Relaxed structures from a DFT study of these cases:
- Sn on Ga's site with added H near the interface of amorphous Al2O3 on amorphous InGaZnO4
- Sn on Ga's site near the interface of amorphous Al2O3 on amorphous InGaZnO4

They can include metastable forms and reference structures, such as a clean host or a free molecule. Learned potentials proposed many of the starting structures, and made any amorphous part.

A periodic cell (Al52Ga19HIn20O158SnZn20, charge +2), relaxed in HSE06:
271
Lattice="11 0 0 0 11 0 0 0 25.6374" pbc="T T T"
O 7.559 9.449 0.236
O 0.243 9.899 0.242
Ga 8.294 3.732 0.296
In 2.582 3.945 0.498
Zn 6.894 0.214 0.632
O 5.683 7.188 0.638
Zn 3.517 0.541 0.665
Ga 5.688 5.307 1.041
In 9.395 9.06 1.038
O 8.995 5.297 1.075
In 10.956 6.12 1.129
In 3.571 7.508 1.054
O 1.386 7.702 1.124
O 5.833 3.213 1.17
O 3.839 5.381 1.321
O 9.073 2.656 1.605
Zn 10.981 2.885 1.606
O 3.333 9.826 1.615
O 0.401 0.957 1.732
O 3.065 2.199 1.655
Zn 1.458 9.641 1.806
O 0.931 4.458 2.188
O 5.835 0.268 2.347
Ga 5.81 2.091 2.55
O 9.67 7.522 2.514
O 8.819 10.547 2.491
O 6.405 5.563 2.829
Zn 8.476 5.782 2.916
Ga 10.38 0.285 3.077
O 4.314 7.704 3.052
Ga 2.854 2.003 3.444
Zn 8.858 2.846 3.501
O 0.43 9.727 3.488
In 4.276 9.879 3.479
O 1.084 6.702 3.72
O 7.16 2.061 3.818
O 4.615 2.665 3.884
Zn 5 4.665 3.887
Ga 10.775 7.976 3.92
Ga 1.368 4.867 3.959
In 7.38 10.89 4.088
O 2.95 0.371 4.234
O 9.395 4.518 4.239
Zn 2.905 7.108 4.218
In 6.061 7.321 4.206
O 1.69 3.018 4.4
O 6.035 9.368 4.425
O 10.144 1.455 4.486
O 3.256 5.184 4.579
O 7.94 6.873 4.952
Zn 1.608 10.16 5.034
O 2.971 8.81 5.103
Ga 5.774 2.409 5.44
O 6.259 4.205 5.453
O 8.733 10.084 5.497
Zn 0.165 2.972 5.663
O 10.669 8.159 5.72
O 6.586 0.873 5.916
O 0.906 4.931 5.907
In 8.387 5.011 5.933
O 5.136 6.851 6.078
In 9.801 0.545 6.445
In 2.818 4.067 6.364
In 8.678 8.213 6.476
O 4.23 2.451 6.634
Zn 0.366 6.601 6.686
O 0.847 10.762 6.737
In 3.917 8.298 6.867
Zn 2.816 0.951 7.032
O 9.791 2.636 7.043
Zn 5.743 5.291 7.056
O 1.58 2.562 7.208
O 4.189 10.4 7.217
O 9.481 6.324 7.302
O 1.775 7.728 7.627
In 6.483 10.796 7.612
O 7.467 4.547 7.777
O 7.136 8.784 7.765
Ga 0.878 9.349 7.941
O 4.13 4.666 8.033
O 8.522 0.451 8.129
In 8.153 2.613 8.489
Ga 4.5 2.651 8.555
O 6.189 1.931 8.652
In 0.302 3.017 8.811
O 10.256 9.119 8.795
O 4.301 8.282 8.943
Zn 8.719 5.587 8.964
O 3.411 1.149 9.064
Ga 3.97 10.208 9.093
O 2.085 9.778 9.353
O 9.499 3.832 9.63
Zn 2.28 7.658 9.603
In 6.392 8.166 9.605
O 0.077 1.138 9.652
O 5.774 10.413 9.65
Ga 4.462 5.284 9.806
O 6.095 6.081 9.875
In 9.485 10.905 9.946
O 1.697 3.95 10.04
Zn 1.808 0.538 10.15
O 8.461 7.117 10.178
O 4.507 3.475 10.3
Ga 10.099 7.964 10.314
Zn 6.255 1.179 10.517
O 0.585 6.938 10.463
O 8.188 1.47 10.564
O 3.339 6.436 10.714
Ga 2.939 3.097 11.217
Zn 7.28 5.968 11.544
O 9.824 9.443 11.456
In 1.122 5.27 11.635
O 2.304 1.47 11.742
In 9.169 2.833 11.726
O 5.893 8.631 11.707
O 3.384 9.378 11.838
Ga 4.252 7.547 11.905
O 5.336 1.21 12.182
O 10.986 3.459 12.342
O 8.108 4.491 12.355
Zn 5 10.358 12.357
O 2.86 4.349 12.532
H 8.636 8.276 12.56
O 5.643 6.381 12.735
O 10.234 0.846 12.81
Ga 0.986 1.475 12.996
O 8.272 7.545 13.082
Ga 10.598 9.944 13.146
O 0.643 8.349 13.413
Ga 2.389 9.075 13.366
Zn 4.354 4.987 13.51
O 3.371 7.404 13.522
O 0.397 5.614 13.563
Ga 5.955 2.024 13.673
O 7.825 2.163 13.713
Sn 6.471 8.035 13.666
O 1.361 10.727 13.844
O 5.869 3.815 13.959
Al 7.712 4.107 14.037
O 6.105 9.976 14.079
Al 0.017 4.001 14.158
O 1.008 2.55 14.395
Al 0.551 6.997 14.568
O 9.448 9.978 14.574
In 9.215 1.087 14.891
O 9.365 3.826 14.86
O 7.385 5.626 15.041
O 3.058 9.249 15.137
O 5.28 1.4 15.32
O 4.071 5.666 15.42
Al 3.568 7.483 15.395
O 5.622 7.556 15.421
O 1.9 6.728 15.631
O 10.136 7.207 15.569
Al 1.855 10.407 15.691
Al 6.089 10.84 15.653
O 3.035 3.385 15.886
Al 5.763 5.67 15.941
Al 9.757 8.933 15.96
Al 1.374 2.518 16.136
O 0.608 4.271 16.06
Al 2.396 5.037 16.106
Al 8.598 6.458 16.081
O 7.715 0.279 16.218
O 2.179 0.972 16.304
O 8.123 8.222 16.33
O 10.474 1.877 16.445
Al 4.556 2.705 16.42
O 0.377 9.626 16.378
Al 9.759 3.559 16.697
O 5.725 4.045 16.788
O 5.469 9.718 16.848
Al 6.487 8.207 17.015
O 8.035 2.76 17.25
O 8.869 5.111 17.209
O 3.832 7.646 17.32
O 6.618 6.356 17.435
Al 7.247 4.267 17.671
O 2.639 10.132 17.69
Al 7.828 1.105 17.793
O 4.249 1.864 17.922
O 2.432 5.212 17.867
Al 4.104 9.287 17.876
O 1.482 2.563 18.068
Al 0.887 9.552 18.11
Al 2.572 1.012 18.161
Al 2.658 6.854 18.401
O 10.272 3.493 18.513
O 1.303 7.923 18.59
O 10.14 9.072 18.636
O 6.434 0.502 18.678
O 9.276 0.786 18.748
Al 10.833 1.774 18.694
Al 1.107 4.287 18.689
O 0.816 0.194 18.839
O 6.723 8.471 18.764
O 0.07 5.72 18.945
Al 7.169 6.75 19.199
Al 9.415 5.019 19.265
Al 10.639 7.417 19.326
O 7.437 4.694 19.371
O 8.9 6.795 19.363
Al 5.059 1.47 19.49
O 4.503 9.313 19.643
Al 9.428 10.294 19.689
Al 6.332 9.945 19.83
O 3.285 0.846 19.893
O 3.426 6.709 19.977
O 1.863 4.216 20.364
O 5.91 6.353 20.381
O 0.417 1.906 20.463
O 5.931 2.77 20.464
O 7.942 10.181 20.538
Al 0.933 0.182 20.736
Al 6.109 4.588 20.819
Al 4.813 7.738 20.762
O 5.51 0.323 20.903
O 2.009 9.733 20.858
O 9.741 4.671 20.979
O 0.059 7.449 21.047
Al 3.703 10.428 20.968
Al 2.921 5.45 21.096
O 10.394 10.383 21.11
Al 1.28 2.975 21.498
O 6.169 8.761 21.465
O 4.347 4.549 21.668
Al 6.563 1.632 21.82
Al 0.031 5.751 21.842
Al 1.619 8.154 21.791
O 3.582 8.251 22.009
O 1.799 6.272 22.174
Al 7.557 9.598 22.156
O 8.223 2.324 22.254
O 7.15 4.829 22.32
Al 8.828 4.168 22.412
O 0.964 0.464 22.544
O 2.668 2.43 22.518
O 0.44 3.972 22.648
O 3.823 10.907 22.772
Al 4.118 3.335 22.931
Al 10.572 10.231 22.887
O 6.963 0.091 23.017
O 9.03 9.06 23.002
O 5.576 2.355 23.138
O 9.763 5.906 23.119
Al 2.433 0.831 23.316
O 0.737 8.853 23.286
O 5.012 6.457 23.607
Al 4.129 7.925 23.632
Al 6.555 5.757 23.711
Al 5.317 10.837 23.729
Al 9.266 7.444 23.762
Al 8.668 1.696 23.864
O 9.962 0.511 24.194
O 9.294 3.513 24.2
O 7.566 7.154 24.189
O 5.349 9.132 24.245
Al 0.082 3.915 24.33
O 4.051 3.465 24.695
O 2.817 8.059 24.77
O 2.112 0.512 24.973
Al 5.697 2.626 25.024
Al 1.027 8.391 25.011
O 6.685 4.611 25.106
O 5.172 0.797 25.234
O 7.479 1.943 25.18
O 1 5.106 25.223
O 10.259 7.647 25.227
Al 6.541 8.213 25.181
O 0.553 2.553 25.334
Al 0.407 0.731 25.495

A periodic cell (Al52Ga19HIn20O158SnZn20, charge +1, net moment 1 μB), relaxed in HSE06:
271
Lattice="11 0 0 0 11 0 0 0 25.6374" pbc="T T T"
O 7.566 9.468 0.212
O 0.253 9.913 0.213
Ga 8.294 3.759 0.297
In 2.575 3.957 0.484
O 5.682 7.184 0.603
Zn 6.918 0.233 0.674
Zn 3.534 0.564 0.672
In 3.573 7.528 1.044
In 9.402 9.092 1.029
Ga 5.675 5.306 1.051
O 8.975 5.336 1.054
In 10.953 6.139 1.137
O 1.391 7.722 1.104
O 5.835 3.235 1.157
O 3.825 5.404 1.276
O 3.058 2.22 1.644
O 9.081 2.692 1.598
Zn 10.992 2.896 1.615
O 3.329 9.836 1.592
O 0.378 0.962 1.717
Zn 1.451 9.666 1.803
O 0.927 4.485 2.166
O 5.808 0.316 2.336
O 9.655 7.551 2.483
O 8.782 10.593 2.454
Ga 5.794 2.139 2.563
O 6.373 5.578 2.833
Zn 8.435 5.827 2.9
O 4.293 7.714 3.043
Ga 10.345 0.313 3.077
Ga 2.836 2.044 3.443
Zn 8.857 2.881 3.505
O 0.396 9.749 3.459
In 4.236 9.905 3.478
O 1.043 6.712 3.688
O 7.153 2.111 3.806
O 4.592 2.705 3.881
Ga 10.743 7.997 3.907
Zn 4.991 4.713 3.967
Ga 1.346 4.876 3.963
In 7.347 10.944 4.099
O 2.895 0.392 4.193
O 9.332 4.578 4.226
Zn 2.864 7.123 4.198
In 6.013 7.359 4.245
O 1.609 3.025 4.339
O 5.999 9.413 4.404
O 10.102 1.478 4.482
O 3.211 5.203 4.58
O 7.906 6.95 4.923
Zn 1.557 10.19 5.034
O 2.928 8.84 5.055
Ga 5.716 2.466 5.484
O 6.184 4.266 5.523
O 8.725 10.13 5.467
Zn 0.145 2.978 5.665
O 10.641 8.199 5.693
O 6.544 0.916 5.897
O 0.881 4.952 5.903
In 8.259 5.068 5.892
O 5.074 6.861 6.1
In 2.817 4.151 6.437
In 9.745 0.564 6.498
In 8.651 8.29 6.494
O 4.16 2.457 6.603
Zn 0.3 6.621 6.656
O 0.794 10.785 6.734
In 3.859 8.338 6.84
Zn 2.765 1.003 7.001
O 9.768 2.626 7.053
O 1.531 2.601 7.172
O 9.401 6.393 7.244
O 4.098 10.444 7.187
Zn 5.704 5.451 7.359
O 1.726 7.757 7.565
In 6.386 10.895 7.64
O 7.038 8.873 7.701
O 7.49 4.535 7.762
Ga 0.792 9.35 7.924
O 4.053 4.594 8.117
O 8.452 0.466 8.18
In 8.089 2.65 8.459
O 6.112 1.891 8.618
Ga 4.451 2.684 8.57
O 10.142 9.083 8.69
In 0.276 3.039 8.777
Zn 8.677 5.694 8.912
O 4.175 8.335 8.918
O 3.277 1.2 9.043
Ga 3.835 10.267 9.062
O 6.018 6.155 9.345
O 1.979 9.796 9.357
O 9.582 4.039 9.545
Zn 2.282 7.634 9.517
In 6.284 8.261 9.52
O 10.906 1.213 9.721
O 5.59 10.418 9.67
Zn 1.634 0.555 10.082
O 1.661 3.877 10.082
Ga 4.581 5.271 10.116
In 9.294 10.982 10.105
O 8.458 7.143 10.24
Ga 10.124 7.988 10.249
O 0.564 6.896 10.347
O 4.505 3.415 10.351
O 8.123 1.893 10.463
Zn 6.367 1.032 10.629
O 3.214 6.449 10.73
Ga 2.921 2.99 11.194
O 7.688 10.457 11.339
O 10.239 9.462 11.384
In 9.186 3.25 11.489
Zn 7.185 6.141 11.502
In 1.311 5.369 11.563
O 2.256 1.362 11.714
O 6.16 8.15 11.692
O 5.314 5.707 11.919
O 3.589 9.256 11.919
Ga 4.397 7.407 11.951
O 5.256 1.308 12.237
O 10.977 3.292 12.374
O 8.174 4.769 12.417
Zn 4.836 10.511 12.521
O 2.774 4.184 12.578
Sn 7.669 9.204 12.82
Ga 0.891 1.542 12.896
O 10.229 0.721 12.997
Ga 10.791 9.865 13.114
Zn 4.301 4.895 13.439
O 0.76 8.217 13.441
Ga 2.489 8.925 13.371
O 0.423 5.539 13.489
O 3.513 7.242 13.547
Ga 5.952 2.111 13.693
O 7.796 2.26 13.681
O 1.459 10.62 13.799
Al 7.778 4.133 14.02
O 6.227 10.088 13.987
Al 0.088 3.935 14.123
O 5.892 3.907 14.085
O 9.329 9.663 14.299
O 1.043 2.468 14.403
Al 0.582 6.871 14.568
H 5.929 8.01 14.637
In 9.266 1.253 14.822
O 9.435 3.733 14.856
O 7.475 5.6 15.04
O 3.106 9.157 15.141
O 5.349 1.4 15.342
O 4.125 5.596 15.444
Al 3.624 7.395 15.407
O 5.622 7.531 15.412
O 10.127 7.12 15.515
O 1.943 6.647 15.623
Al 1.882 10.353 15.619
Al 6.191 10.851 15.616
Al 5.84 5.52 15.84
Al 9.752 8.857 15.834
O 3.082 3.322 15.891
O 0.662 4.232 16.045
O 7.852 0.257 16.138
Al 1.424 2.458 16.129
Al 2.458 4.973 16.117
Al 8.581 6.441 16.152
O 2.209 0.902 16.289
O 0.329 9.62 16.291
Al 4.6 2.66 16.445
O 8.172 8.219 16.363
O 10.534 1.847 16.479
Al 9.844 3.545 16.699
O 5.772 3.984 16.832
O 5.524 9.706 16.78
Al 6.518 8.176 16.987
O 8.101 2.715 17.23
O 8.925 5.062 17.219
O 3.891 7.605 17.318
O 6.699 6.323 17.359
Al 7.305 4.204 17.676
O 2.652 10.063 17.657
Al 7.902 1.057 17.755
Al 4.147 9.265 17.828
O 4.273 1.796 17.92
O 2.479 5.173 17.874
O 1.536 2.528 18.055
Al 0.885 9.522 18.052
Al 2.593 0.948 18.151
Al 2.69 6.829 18.385
O 10.328 3.466 18.516
O 1.316 7.884 18.509
O 6.487 0.463 18.624
O 9.32 0.754 18.743
Al 10.876 1.739 18.657
Al 1.15 4.25 18.694
O 6.732 8.428 18.734
O 10.185 9.051 18.652
O 0.854 0.161 18.805
O 0.112 5.691 18.939
Al 7.196 6.71 19.163
Al 9.458 4.994 19.255
O 8.931 6.77 19.32
Al 10.676 7.392 19.302
O 7.473 4.669 19.361
Al 5.094 1.423 19.476
O 4.533 9.29 19.604
Al 9.462 10.268 19.689
Al 6.362 9.907 19.804
O 3.306 0.792 19.887
O 3.432 6.7 19.976
O 5.921 6.319 20.329
O 0.458 1.881 20.435
O 5.956 2.741 20.441
O 1.886 4.195 20.369
O 7.969 10.142 20.516
Al 0.969 0.16 20.716
Al 4.84 7.713 20.739
Al 6.124 4.562 20.803
O 2.019 9.698 20.833
O 5.552 0.29 20.866
O 9.762 4.66 20.972
O 0.09 7.426 21.022
Al 3.722 10.37 20.963
Al 2.94 5.434 21.094
O 10.42 10.384 21.107
O 6.2 8.726 21.432
Al 1.294 2.95 21.496
O 4.369 4.526 21.645
Al 6.584 1.612 21.812
Al 0.054 5.739 21.837
Al 1.633 8.142 21.782
O 3.615 8.279 21.98
Al 7.571 9.582 22.142
O 8.238 2.321 22.247
O 1.827 6.266 22.173
O 7.162 4.83 22.301
Al 8.838 4.17 22.404
O 1.001 0.452 22.524
O 2.689 2.421 22.505
O 0.459 3.964 22.64
O 3.852 10.904 22.755
Al 4.137 3.324 22.921
Al 10.593 10.236 22.881
O 6.97 0.077 22.99
O 9.047 9.059 22.987
O 5.593 2.346 23.121
O 9.777 5.912 23.1
Al 2.462 0.824 23.308
O 0.75 8.847 23.268
O 5.019 6.458 23.533
Al 4.146 7.929 23.612
Al 6.559 5.759 23.696
Al 5.337 10.839 23.733
Al 9.277 7.445 23.758
Al 8.691 1.717 23.867
O 9.985 0.527 24.171
O 9.304 3.526 24.186
O 7.571 7.159 24.168
O 5.367 9.129 24.224
Al 0.089 3.927 24.325
O 4.06 3.465 24.678
O 2.829 8.063 24.743
O 2.13 0.527 24.965
Al 5.711 2.635 25.018
Al 1.036 8.395 25.002
O 6.683 4.612 25.083
O 5.186 0.805 25.226
O 7.493 1.951 25.172
O 0.994 5.13 25.206
O 10.265 7.661 25.215
Al 6.557 8.22 25.174
O 0.566 2.567 25.326
Al 0.423 0.746 25.491

A periodic cell (Al52Ga19HIn20O158SnZn20, charge +1, net moment 1 μB), relaxed in HSE06:
271
Lattice="11 0 0 0 11 0 0 0 25.6374" pbc="T T T"
O 7.582 9.473 0.227
O 0.262 9.919 0.229
Ga 8.304 3.753 0.296
In 2.591 3.964 0.489
O 5.699 7.193 0.616
Zn 6.913 0.231 0.679
Zn 3.543 0.565 0.674
O 8.996 5.333 1.039
Ga 5.692 5.314 1.059
In 10.967 6.146 1.13
In 3.59 7.536 1.06
O 1.405 7.725 1.111
In 9.414 9.098 1.051
O 5.853 3.238 1.165
O 3.842 5.409 1.291
O 3.065 2.224 1.642
O 9.078 2.694 1.615
Zn 10.989 2.901 1.618
O 3.338 9.838 1.599
O 0.38 0.969 1.73
Zn 1.462 9.665 1.815
O 0.927 4.49 2.169
O 5.811 0.315 2.34
O 9.662 7.544 2.498
O 8.794 10.581 2.504
Ga 5.807 2.135 2.566
O 6.395 5.592 2.844
Zn 8.447 5.815 2.877
Ga 10.358 0.322 3.1
O 4.321 7.728 3.062
Ga 2.852 2.049 3.442
Zn 8.856 2.874 3.521
O 0.401 9.747 3.467
In 4.26 9.918 3.478
O 1.067 6.729 3.694
O 7.152 2.098 3.829
O 4.605 2.713 3.876
Ga 10.749 7.992 3.924
Zn 4.998 4.726 3.964
Ga 1.351 4.888 3.954
O 2.906 0.396 4.19
O 9.311 4.585 4.221
Zn 2.887 7.142 4.224
In 7.381 10.948 4.16
O 1.634 3.033 4.348
In 6.045 7.384 4.272
O 6.011 9.44 4.436
O 10.101 1.477 4.511
O 3.215 5.214 4.572
O 7.923 6.997 4.988
Zn 1.57 10.188 5.021
O 2.96 8.861 5.079
Ga 5.727 2.462 5.483
O 6.172 4.271 5.531
O 8.743 10.132 5.552
Zn 0.134 2.954 5.654
O 10.684 8.2 5.713
O 0.859 4.936 5.877
In 8.255 5.097 5.889
O 6.598 0.948 5.963
O 5.081 6.866 6.105
In 2.791 4.128 6.39
In 9.75 0.549 6.592
O 4.13 2.427 6.558
In 8.716 8.303 6.605
Zn 0.323 6.601 6.661
O 0.827 10.785 6.738
In 3.897 8.353 6.863
Zn 2.732 0.973 6.995
O 9.768 2.602 7.079
O 1.509 2.595 7.172
O 4.151 10.455 7.24
Zn 5.682 5.424 7.342
O 9.43 6.36 7.253
O 1.784 7.721 7.553
In 6.375 10.915 7.707
O 7.493 4.53 7.753
O 7.032 8.902 7.754
Ga 0.805 9.294 7.864
O 4.011 4.569 8.09
O 8.429 0.474 8.296
Ga 4.364 2.697 8.503
In 8.091 2.661 8.459
O 10.137 8.95 8.538
O 6.062 1.953 8.588
In 0.274 3.033 8.79
Zn 8.671 5.684 8.911
O 3.218 1.216 9.026
O 4.194 8.361 8.952
Ga 3.813 10.279 9.11
O 5.987 6.122 9.297
O 1.947 9.789 9.327
O 9.577 4.039 9.549
Zn 2.285 7.635 9.523
In 6.287 8.206 9.523
O 10.814 1.231 9.765
O 5.529 10.515 9.815
Zn 1.544 0.529 10.06
O 1.667 3.885 10.071
Ga 4.59 5.247 10.13
O 8.436 7.144 10.223
Ga 10.109 8.008 10.185
In 9.142 0.115 10.32
O 4.518 3.369 10.339
O 0.552 6.916 10.339
O 8.002 1.994 10.521
Zn 6.097 1.51 10.558
O 3.212 6.42 10.714
Ga 2.905 2.974 11.186
O 10.205 9.483 11.332
In 9.188 3.303 11.501
In 1.329 5.386 11.549
Zn 7.207 6.176 11.559
O 7.614 10.465 11.568
O 2.208 1.357 11.664
O 6.149 8.182 11.675
O 3.644 9.251 11.84
O 5.33 5.714 11.901
Ga 4.384 7.409 11.937
Zn 5.278 10.337 11.956
O 5.223 1.258 12.244
O 10.977 3.304 12.376
O 8.177 4.796 12.454
O 2.8 4.186 12.554
Ga 0.898 1.538 12.898
O 10.232 0.707 12.957
Sn 7.755 9.12 12.96
Ga 10.838 9.855 13.072
Ga 2.596 9.027 13.337
Zn 4.332 4.87 13.441
O 0.847 8.257 13.385
O 0.451 5.556 13.47
O 3.536 7.283 13.544
Ga 5.954 2.038 13.681
O 7.809 2.244 13.693
O 1.476 10.658 13.789
O 5.89 3.845 14.04
Al 7.752 4.111 14.035
Al 0.094 3.958 14.123
O 6.301 9.942 14.08
O 9.394 9.644 14.296
O 1.041 2.479 14.396
Al 0.638 6.914 14.516
H 5.876 8.192 14.721
In 9.284 1.254 14.814
O 9.438 3.759 14.854
O 7.456 5.596 15.048
O 3.125 9.185 15.142
O 5.386 1.378 15.357
O 4.145 5.615 15.427
Al 3.638 7.421 15.396
O 5.632 7.575 15.431
O 10.166 7.131 15.461
O 1.961 6.663 15.609
Al 1.902 10.373 15.61
Al 6.223 10.826 15.625
O 3.1 3.335 15.878
Al 5.841 5.582 15.885
Al 9.793 8.855 15.851
O 0.677 4.245 16.033
O 7.89 0.25 16.148
Al 1.438 2.475 16.121
Al 2.475 4.989 16.107
Al 8.63 6.433 16.094
O 2.219 0.918 16.289
O 0.359 9.63 16.292
Al 4.626 2.667 16.425
O 8.21 8.198 16.361
O 10.543 1.859 16.468
Al 9.85 3.555 16.695
O 5.785 4.005 16.818
O 5.554 9.715 16.822
Al 6.552 8.187 17.003
O 8.113 2.734 17.226
O 8.938 5.086 17.208
O 3.887 7.618 17.32
O 6.682 6.339 17.387
Al 7.316 4.227 17.668
O 2.674 10.084 17.667
Al 7.923 1.074 17.752
Al 4.161 9.271 17.834
O 4.291 1.82 17.913
O 2.49 5.186 17.866
Al 2.615 0.967 18.146
O 1.547 2.542 18.052
Al 0.91 9.538 18.054
Al 2.699 6.839 18.387
O 10.339 3.481 18.511
O 1.329 7.9 18.518
O 6.512 0.487 18.631
O 10.198 9.064 18.644
O 9.338 0.772 18.747
Al 10.894 1.754 18.662
Al 1.166 4.264 18.691
O 6.775 8.445 18.749
O 0.869 0.174 18.81
O 0.128 5.704 18.943
Al 7.216 6.722 19.174
Al 9.474 5.007 19.26
O 8.95 6.779 19.339
Al 10.691 7.407 19.308
O 7.49 4.682 19.359
Al 5.115 1.443 19.468
O 4.554 9.299 19.611
Al 9.478 10.281 19.687
Al 6.383 9.924 19.805
O 3.328 0.814 19.882
O 3.447 6.708 19.977
O 5.939 6.334 20.342
O 0.474 1.893 20.438
O 5.971 2.757 20.444
O 1.903 4.205 20.368
O 7.988 10.163 20.524
Al 0.985 0.17 20.717
Al 4.854 7.726 20.745
Al 6.14 4.575 20.808
O 2.045 9.715 20.841
O 5.566 0.306 20.867
O 9.78 4.667 20.977
O 0.11 7.44 21.028
Al 3.745 10.397 20.957
Al 2.956 5.445 21.097
O 10.439 10.385 21.105
O 6.214 8.743 21.442
Al 1.311 2.962 21.498
O 4.384 4.539 21.652
Al 6.597 1.625 21.812
Al 0.07 5.75 21.842
Al 1.655 8.152 21.787
O 3.628 8.271 21.992
Al 7.588 9.594 22.145
O 8.252 2.326 22.247
O 1.84 6.271 22.178
O 7.18 4.838 22.306
Al 8.855 4.173 22.407
O 1.012 0.462 22.526
O 2.704 2.428 22.509
O 0.474 3.969 22.644
O 3.867 10.913 22.757
Al 4.151 3.334 22.925
Al 10.609 10.242 22.882
O 6.987 0.089 22.997
O 9.063 9.066 22.992
O 5.608 2.356 23.125
O 9.795 5.921 23.107
Al 2.474 0.83 23.311
O 0.768 8.857 23.276
O 5.037 6.463 23.555
Al 4.161 7.932 23.623
Al 6.577 5.765 23.703
Al 5.352 10.845 23.734
Al 9.293 7.454 23.764
Al 8.699 1.714 23.865
O 9.996 0.53 24.174
O 9.316 3.528 24.187
O 7.588 7.165 24.178
O 5.383 9.136 24.233
Al 0.102 3.929 24.328
O 4.074 3.472 24.684
O 2.846 8.071 24.756
O 2.138 0.53 24.968
Al 5.724 2.642 25.022
Al 1.053 8.405 25.009
O 6.696 4.616 25.09
O 5.197 0.811 25.227
O 7.506 1.955 25.176
O 1.013 5.13 25.209
O 10.279 7.671 25.224
Al 6.573 8.226 25.182
O 0.569 2.57 25.335
Al 0.431 0.75 25.499
